Relaxed crystal structures

CdAlF5 (Immm), relaxed in r2SCAN+rVV10:
{"group": "Immm", "cell": {"a": 3.639, "b": 6.362, "c": 7.818}, "sites": [["Cd", "2a", 0, 0, 0], ["Al", "2c", 0.5, 0.5, 0], ["F", "2d", 0.5, 0, 0.5], ["F", "4h", 0, 0.2855, 0.5], ["F", "4i", 0, 0, 0.2739]]}

Be2AlF7 (R-3), relaxed in r2SCAN+rVV10:
{"group": "R-3", "cell": {"a": 4.759, "c": 18.596}, "sites": [["Al", "3a", 0, 0, 0], ["Be", "6c", 0, 0, 0.4176], ["F", "3b", 0, 0, 0.5], ["F", "18f", 0.2721, 0.3339, 0.0564]]}

LiAlF4 (I-4), relaxed in r2SCAN+rVV10:
{"group": "I-4", "cell": {"a": 5.577, "c": 8.046}, "sites": [["Li", "2a", 0, 0, 0], ["Al", "2c", 0, 0.5, 0.25], ["F", "8g", 0.0643, 0.2626, 0.13]]}

LiAl(BF4)F3 (R3), relaxed in r2SCAN+rVV10:
{"group": "R3", "cell": {"a": 4.722, "c": 20.151}, "sites": [["Al", "3a", 0, 0, 0], ["B", "3a", 0, 0, 0.4236], ["Li", "3a", 0, 0, 0.5854], ["F", "3a", 0, 0, 0.4916], ["F", "9b", 0.2671, 0.3537, 0.0678], ["F", "9b", 0.6912, 0.6752, 0.961]]}

Be2AlF7 (P21), relaxed in r2SCAN+rVV10:
{"group": "P2_1", "cell": {"a": 4.654, "b": 7.47, "c": 6.945, "beta": 105.81}, "sites": [["Al", "2a", 0.217, 0.25, 0.2309], ["Be", "2a", 0.769, 0.0065, 0.3896], ["Be", "2a", 0.4073, 0.9248, 0.0135], ["F", "2a", 0.5936, 0.8752, 0.2274], ["F", "2a", 0.5754, 0.1778, 0.3908], ["F", "2a", 0.0577, 0.0668, 0.3374], ["F", "2a", 0.1503, 0.4059, 0.4095], ["F", "2a", 0.2769, 0.1118, 0.0319], ["F", "2a", 0.3905, 0.4298, 0.1303], ["F", "2a", 0.8526, 0.2942, 0.0668]]}

Be2AlF7 (P63/m), relaxed in r2SCAN+rVV10:
{"group": "P6_3/m", "cell": {"a": 4.761, "c": 12.395}, "sites": [["Be", "4f", "1/3", "2/3", 0.1264], ["Al", "2b", 0, 0, 0], ["F", "2c", "1/3", "2/3", 0.25], ["F", "12i", 0.062, 0.3339, 0.0845]]}
